Relaxed surfaces of SbCs3 (Fm-3m)

Miller indices refer to the conventional cell with roughly a = 8.9 Å. A slab's termination, or an adsorbate's site, needn't be the most stable one. Unless it was free, the lattice is the bulk crystal's, which may come from another functional.

A (111) slab (18 Cs and 6 Sb atoms), relaxed in r2SCAN+rVV10 with the first 10 atoms held:
24
Lattice="6.3082 0 0 0 10.9261 0 0 0 31.8318" pbc="T T F"
Cs 3.154 1.821 13.341
Cs 0 7.284 13.341
Cs 0 0 14.628
Cs 3.154 5.463 14.628
Sb 0 3.642 15.916
Sb 3.154 9.105 15.916
Cs 3.154 1.821 17.204
Cs 0 7.284 17.204
Cs 0 0 18.491
Cs 3.154 5.463 18.491
Cs 0 3.766 8.551
Cs 3.154 1.348 9.114
Cs 0 7.725 9.063
Sb 3.154 5.297 10.506
Sb 0 0.154 10.826
Cs 3.154 9.024 11.734
Cs 0 3.695 12.165
Cs 0 3.589 19.667
Cs 3.154 9.186 20.098
Sb 0 7.13 21.006
Sb 3.154 1.987 21.326
Cs 3.154 5.936 22.718
Cs 0 10.485 22.769
Cs 0 3.518 23.281

A (331) slab (42 Cs and 14 Sb atoms), relaxed in r2SCAN+rVV10 with the first 22 atoms held:
56
Lattice="12.6164 0 0 3.1541 13.7484 0 0 0 30.7065" pbc="T T F"
Cs 3.154 12.301 12.795
Cs 9.462 12.301 12.795
Sb 6.308 10.13 13.307
Sb 12.616 10.13 13.307
Cs 3.154 7.96 13.818
Cs 9.462 7.96 13.818
Cs 6.308 5.789 14.33
Cs 12.616 5.789 14.33
Cs 3.154 3.618 14.842
Cs 9.462 3.618 14.842
Sb 6.308 1.447 15.353
Sb 12.616 1.447 15.353
Cs 6.308 13.025 15.865
Cs 12.616 13.025 15.865
Cs 3.154 10.854 16.377
Cs 9.462 10.854 16.377
Cs 6.308 8.683 16.888
Cs 12.616 8.683 16.888
Sb 3.154 6.512 17.4
Sb 9.462 6.512 17.4
Cs 6.308 4.342 17.912
Cs 12.616 4.342 17.912
Cs 12.409 12.445 7.394
Cs 2.658 2.107 8.172
Cs 9.946 2.626 8.334
Cs 6.14 4.029 8.52
Cs 6.381 11.707 8.96
Sb 6.292 0.197 9.174
Sb 15.627 13.54 9.207
Cs 12.757 6.663 10.088
Cs 2.645 9.778 10.249
Cs 9.899 9.523 10.385
Cs 6.206 7.431 10.579
Sb 3.293 4.945 11.144
Sb 9.365 5.283 11.063
Cs 9.442 0.167 11.63
Cs 12.496 2.862 11.659
Cs 6.527 2.814 11.942
Cs 3.197 0.747 12.037
Cs 3.111 2.148 18.669
Cs 12.398 0.08 18.764
Cs 6.429 0.032 19.047
Cs 9.483 2.728 19.076
Sb 12.714 11.359 19.644
Sb 6.17 11.698 19.563
Cs 3.256 9.211 20.128
Cs 12.179 7.12 20.322
Cs 6.817 6.865 20.457
Cs 9.321 9.98 20.619
Sb 12.632 2.698 21.533
Sb 6.452 3.103 21.499
Cs 3.081 4.936 21.746
Cs 3.322 12.614 22.186
Cs 8.979 0.269 22.372
Cs 3.65 0.787 22.535
Cs 9.669 4.198 23.313

A (100) slab (24 Cs and 8 Sb atoms), relaxed in r2SCAN+rVV10 with the first 20 atoms held:
32
Lattice="8.9211 0 0 0 8.9211 0 0 0 34.2222" pbc="T T F"
Cs 2.23 2.23 12.651
Cs 6.691 2.23 12.651
Cs 2.23 6.691 12.651
Cs 6.691 6.691 12.651
Sb 0 0 14.881
Cs 4.461 0 14.881
Cs 0 4.461 14.881
Sb 4.461 4.461 14.881
Cs 2.23 2.23 17.111
Cs 6.691 2.23 17.111
Cs 2.23 6.691 17.111
Cs 6.691 6.691 17.111
Cs 0 0 19.341
Sb 4.461 0 19.341
Sb 0 4.461 19.341
Cs 4.461 4.461 19.341
Cs 2.23 2.23 21.572
Cs 6.691 2.23 21.572
Cs 2.23 6.691 21.572
Cs 6.691 6.691 21.572
Cs 6.691 2.23 8.209
Cs 6.691 6.691 8.209
Cs 1.016 0 9.571
Cs 3.445 4.461 9.571
Sb 4.554 0 10.321
Sb 8.828 4.461 10.321
Sb 0.093 0 23.901
Sb 4.368 4.461 23.901
Cs 5.476 0 24.651
Cs 7.906 4.461 24.651
Cs 2.23 2.23 26.013
Cs 2.23 6.691 26.013

A (210) slab (42 Cs and 14 Sb atoms), relaxed in r2SCAN+rVV10 with the first 20 atoms held:
56
Lattice="10.9261 0 0 -3.642 16.2877 0 0 0 30.3438" pbc="T T F"
Cs 3.642 3.258 13.177
Sb 5.463 7.329 13.177
Cs 7.284 11.401 13.177
Sb -1.821 15.473 13.177
Cs 0 2.443 14.174
Cs 1.821 6.515 14.174
Cs 3.642 10.587 14.174
Cs 5.463 14.659 14.174
Sb 7.284 1.629 15.172
Cs 9.105 5.701 15.172
Sb 0 9.773 15.172
Cs 1.821 13.845 15.172
Cs 3.642 0.814 16.169
Cs 5.463 4.886 16.169
Cs 7.284 8.958 16.169
Cs -1.821 13.03 16.169
Cs 0 0 17.167
Sb 1.821 4.072 17.167
Cs 3.642 8.144 17.167
Sb 5.463 12.216 17.167
Cs 8.74 2.836 7.702
Cs -0.109 7.522 7.73
Cs 1.379 13.04 8.303
Sb -1.519 10.464 9.32
Sb 5.615 2.704 9.438
Cs 7.333 6.302 9.511
Cs 5.664 9.955 9.625
Cs 2.07 1.574 9.674
Cs 3.447 5.654 9.779
Cs 7.474 13.742 9.773
Sb -0.12 4.76 10.746
Cs 8.933 0.762 11.235
Cs 1.844 9.2 11.22
Sb 3.882 12.903 11.177
Cs 1.696 16.097 11.841
Cs 0.048 12.377 12.134
Cs -1.741 8.09 12.228
Cs 7.333 4.057 12.378
Cs 3.593 15.488 17.965
Cs 1.741 11.455 18.116
Cs -0.048 7.168 18.209
Cs 9.23 3.448 18.503
Cs 5.635 2.496 19.109
Cs -1.844 10.345 19.123
Sb 7.044 6.642 19.167
Sb 0.12 14.785 19.597
Cs 3.452 5.803 20.571
Cs 7.479 13.891 20.565
Cs 1.572 1.684 20.67
Cs 5.262 9.591 20.719
Cs 3.593 13.243 20.833
Sb 8.953 0.554 20.905
Sb 1.519 9.081 21.023
Cs -1.379 6.506 22.041
Cs 5.829 0.421 22.641
Cs 0.109 12.023 22.613

A (110) slab (15 Cs and 5 Sb atoms), relaxed in r2SCAN+rVV10 with the first 4 atoms held:
20
Lattice="6.3082 0 0 0 8.9211 0 0 0 28.9964" pbc="T T F"
Sb 0 0 14.498
Cs 3.154 2.23 14.498
Cs 0 4.461 14.498
Cs 3.154 6.691 14.498
Cs 3.154 2.031 7.386
Cs 3.154 6.89 7.386
Sb 0 0 8.244
Cs 0 4.461 8.474
Cs 3.154 0 10.919
Sb 3.154 4.461 11.001
Cs 0 2.166 11.383
Cs 0 6.755 11.383
Cs 0 2.166 17.613
Cs 0 6.755 17.613
Sb 3.154 4.461 17.996
Cs 3.154 0 18.077
Cs 0 4.461 20.523
Sb 0 0 20.752
Cs 3.154 2.031 21.61
Cs 3.154 6.89 21.61

A (311) slab (36 Cs and 12 Sb atoms), relaxed in r2SCAN+rVV10 with the first 22 atoms held:
48
Lattice="6.3082 0 0 0 20.9219 0 0 0 32.5189" pbc="T T F"
Cs 3.154 6.657 12.897
Cs 0 17.118 12.897
Cs 3.154 2.853 13.57
Cs 0 13.314 13.57
Cs 0 9.51 14.242
Cs 3.154 19.971 14.242
Sb 0 5.706 14.915
Sb 3.154 16.167 14.915
Cs 0 1.902 15.587
Cs 3.154 12.363 15.587
Cs 3.154 8.559 16.259
Cs 0 19.02 16.259
Cs 3.154 4.755 16.932
Cs 0 15.216 16.932
Sb 3.154 0.951 17.604
Sb 0 11.412 17.604
Cs 0 7.608 18.277
Cs 3.154 18.069 18.277
Cs 0 3.804 18.949
Cs 3.154 14.265 18.949
Cs 0 0 19.622
Cs 3.154 10.461 19.622
Cs 0 4.513 7.277
Cs 0 18.733 8.358
Cs 3.154 8.656 8.497
Sb 3.154 5.051 9.427
Cs 0 11.806 9.593
Sb 0 15.465 9.742
Cs 3.154 1.153 9.844
Cs 3.154 17.747 10.949
Cs 0 7.603 10.989
Cs 3.154 13.995 11.03
Cs 0 3.762 11.317
Sb 0 0.009 12.033
Sb 3.154 10.33 12.006
Sb 3.154 6.648 20.486
Sb 0 17.249 20.513
Cs 3.154 2.895 21.202
Cs 0 13.584 21.489
Cs 3.154 19.976 21.53
Cs 0 9.831 21.57
Cs 0 5.504 22.675
Sb 3.154 12.114 22.777
Cs 3.154 15.773 22.926
Sb 0 1.606 23.092
Cs 0 18.923 24.022
Cs 3.154 8.846 24.161
Cs 3.154 2.144 25.242

A (111) slab (24 Cs and 8 Sb atoms), relaxed in r2SCAN+rVV10 with the first 10 atoms held:
32
Lattice="6.3082 0 0 0 10.9261 0 0 0 36.9824" pbc="T T F"
Sb 0 3.642 15.916
Sb 3.154 9.105 15.916
Cs 3.154 1.821 17.204
Cs 0 7.284 17.204
Cs 0 0 18.491
Cs 3.154 5.463 18.491
Cs 0 3.642 19.779
Cs 3.154 9.105 19.779
Sb 3.154 1.821 21.067
Sb 0 7.284 21.067
Cs 0 3.602 8.5
Cs 3.154 1.21 8.947
Cs 0 7.575 8.985
Sb 3.154 5.165 10.329
Sb 0 0.064 10.774
Cs 3.154 8.859 11.56
Cs 0 3.741 12.153
Cs 3.154 1.606 12.985
Cs 0 7.503 13.382
Cs 3.154 5.367 14.462
Cs 0 0.099 14.652
Cs 3.154 5.364 22.33
Cs 0 0.096 22.521
Cs 3.154 8.887 23.6
Cs 0 3.857 23.998
Cs 3.154 1.722 24.829
Cs 0 7.53 25.422
Sb 3.154 5.399 26.209
Sb 0 0.299 26.653
Cs 0 4.253 28.035
Cs 3.154 8.814 27.997
Cs 3.154 1.861 28.483

A (110) slab (21 Cs and 7 Sb atoms), relaxed in r2SCAN+rVV10 with the first 4 atoms held:
28
Lattice="6.3082 0 0 0 8.9211 0 0 0 35.3046" pbc="T T F"
Cs 3.154 0 17.652
Cs 0 2.23 17.652
Sb 3.154 4.461 17.652
Cs 0 6.691 17.652
Cs 3.154 2.043 7.231
Cs 3.154 6.878 7.231
Sb 0 0 8.18
Cs 0 4.461 8.37
Cs 3.154 0 10.658
Sb 3.154 4.461 10.774
Cs 0 2.191 11.351
Cs 0 6.73 11.351
Cs 3.154 2.186 14.214
Cs 3.154 6.735 14.214
Sb 0 0 14.537
Cs 0 4.461 14.624
Cs 0 4.461 20.68
Sb 0 0 20.768
Cs 3.154 2.186 21.09
Cs 3.154 6.735 21.09
Cs 0 2.191 23.953
Cs 0 6.73 23.953
Sb 3.154 4.461 24.531
Cs 3.154 0 24.647
Cs 0 4.461 26.935
Sb 0 0 27.125
Cs 3.154 2.043 28.074
Cs 3.154 6.878 28.074
